Relaxed crystal structures

LaCrO4 (I41/amd), relaxed in r2SCAN:
{"group": "I4_1/amd", "origin": 2, "cell": {"a": 7.439, "c": 6.501}, "sites": [["La", "4a", 0, 0.75, 0.125], ["Cr", "4b", 0, 0.25, 0.375], ["O", "16h", 0, 0.4244, 0.2068]]}

LaVOS2 (Pnma), relaxed in r2SCAN:
{"group": "Pnma", "cell": {"a": 8.267, "b": 3.745, "c": 11.417}, "sites": [["La", "4c", 0.0437, 0.25, 0.1479], ["V", "4c", 0.158, 0.25, 0.4798], ["O", "4c", 0.381, 0.25, 0.5336], ["S", "4c", 0.2603, 0.25, 0.8362], ["S", "4c", 0.4007, 0.25, 0.1099]]}

LaTcO2N (P212121), relaxed in r2SCAN:
{"group": "P2_12_12_1", "cell": {"a": 5.616, "b": 7.974, "c": 5.609}, "sites": [["La", "4a", 0.033, 0.265, 0.2436], ["Tc", "4a", 0.4669, -0.002, 0.2472], ["O", "4a", 0.4695, 0.2511, 0.3381], ["O", "4a", 0.7233, 0.9441, 0.5408], ["N", "4a", 0.2678, 0.0224, 0.9832]]}

LaVO2N (Pna21), relaxed in r2SCAN:
{"group": "Pna2_1", "cell": {"a": 5.519, "b": 5.522, "c": 7.942}, "sites": [["La", "4a", 0.0172, 0.9914, 0.26], ["V", "4a", 0.5058, 0.0044, 0.0262], ["N", "4a", 0.4974, 0.0463, 0.2399], ["O", "4a", 0.2963, 0.708, 0.0199], ["O", "4a", 0.7186, 0.2845, 0.9675]]}

LaVO2N (P212121), relaxed in r2SCAN:
{"group": "P2_12_12_1", "cell": {"a": 5.501, "b": 7.869, "c": 5.5}, "sites": [["La", "4a", 0.0232, 0.2609, 0.2497], ["V", "4a", 0.4782, 0.0015, 0.2345], ["O", "4a", 0.4875, 0.2506, 0.3107], ["O", "4a", 0.7217, 0.9619, 0.5382], ["N", "4a", 0.2702, 0.0205, 0.9953]]}

SrLaVO4 (I4mm), relaxed in PBEsol:
{"group": "I4mm", "cell": {"a": 3.825, "c": 12.475}, "sites": [["La", "2a", 0, 0, 0.36], ["Sr", "2a", 0, 0, 0.6456], ["V", "2a", 0, 0, 0.0041], ["O", "4b", 0, 0.5, 0.9997], ["O", "2a", 0, 0, 0.1734], ["O", "2a", 0, 0, 0.8384]]}

LaVO3 (R-3c), relaxed in PBEsol:
{"group": "R-3c", "cell": {"a": 5.498, "c": 13.214}, "sites": [["La", "6a", 0, 0, 0.25], ["V", "6b", 0, 0, 0], ["O", "18e", 0.5533, 0, 0.25]]}

LaVO3 (Imma), relaxed in r2SCAN:
{"group": "Imma", "cell": {"a": 5.442, "b": 7.922, "c": 5.569}, "sites": [["La", "4e", 0, 0.25, 0.996], ["V", "4b", 0, 0, 0.5], ["O", "4e", 0, 0.25, 0.422], ["O", "8g", 0.25, 0.9569, 0.25]]}

LaVO2N (P212121), relaxed in PBEsol:
{"group": "P2_12_12_1", "cell": {"a": 5.463, "b": 7.639, "c": 5.46}, "sites": [["La", "4a", 0.0134, 0.2573, 0.2485], ["V", "4a", 0.4763, -0.0007, 0.2496], ["O", "4a", 0.4961, 0.2502, 0.2973], ["O", "4a", 0.7342, 0.9698, 0.521], ["N", "4a", 0.2606, 0.0182, 0.9921]]}
